Relaxed surfaces of Ba3V2O8 (R-3m)

Miller indices refer to the conventional cell with roughly a = 5.8 Å, c = 21.3 Å. A slab's termination, or an adsorbate's site, needn't be the most stable one. Unless it was free, the lattice is the bulk crystal's, which may come from another functional.

A (0001) slab (3 Ba, 8 O and 2 V atoms), relaxed in RPBE:
13
Lattice="5.9611 0 0 -2.9805 5.1624 0 0 0 21.2998" pbc="T T F"
Ba 0 0 8.068
O 2.981 0.1 8.475
O 1.577 2.531 8.475
O 4.384 2.531 8.475
V 2.981 1.721 9.059
O 0 0 10.492
Ba 0 3.442 10.65
O 2.981 1.721 10.807
V 0 0 12.241
O 0 1.621 12.824
O -1.577 4.352 12.824
O 1.577 4.352 12.824
Ba 2.981 1.721 13.232

A (0001) slab with H added as an adsorbate (3 Ba, 1 H, 8 O and 2 V atoms, net moment 1 μB), relaxed in RPBE with the first 7 atoms held:
14
Lattice="5.9611 0 0 -2.9805 5.1624 0 0 0 21.2998" pbc="T T F"
Ba 0 0 6.818
O 2.981 0.1 7.225
O 1.577 2.531 7.225
O 4.384 2.531 7.225
V 2.981 1.721 7.809
O 0 0 9.242
Ba 0 3.442 9.4
O 2.954 1.678 9.561
V 2.959 4.952 10.994
O -1.599 3.92 11.515
O 1.497 4.281 11.606
Ba 3.034 1.595 12.042
O 0.376 1.379 12.112
H -0.029 2.266 12.066

A (0001) slab with H added as an adsorbate (3 Ba, 1 H, 8 O and 2 V atoms, net moment 1 μB), relaxed in RPBE with the first 7 atoms held:
14
Lattice="5.9611 0 0 -2.9805 5.1624 0 0 0 21.2998" pbc="T T F"
Ba 0 0 6.818
O 2.981 0.1 7.225
O 1.577 2.531 7.225
O 4.384 2.531 7.225
V 2.981 1.721 7.809
O 0 0 9.242
Ba 0 3.442 9.4
O 3.019 1.673 9.556
V 3.009 4.971 10.988
O 1.732 3.835 11.558
O -1.425 4.423 11.648
O -0.277 1.536 11.853
Ba 3.026 1.563 12.041
H 0.262 2.345 11.981

A (0001) slab (3 Ba, 8 O and 2 V atoms), relaxed in RPBE with the first 7 atoms held:
13
Lattice="5.9611 0 0 -2.9805 5.1624 0 0 0 21.2998" pbc="T T F"
Ba 0 0 6.818
O 2.981 0.1 7.225
O 1.577 2.531 7.225
O 4.384 2.531 7.225
V 2.981 1.721 7.809
O 0 0 9.242
Ba 0 3.442 9.4
O 2.98 1.72 9.553
V 2.981 5.159 10.987
O 0.273 1.597 11.571
O -1.73 4.121 11.566
O 1.458 4.594 11.567
Ba 2.982 1.719 12.001
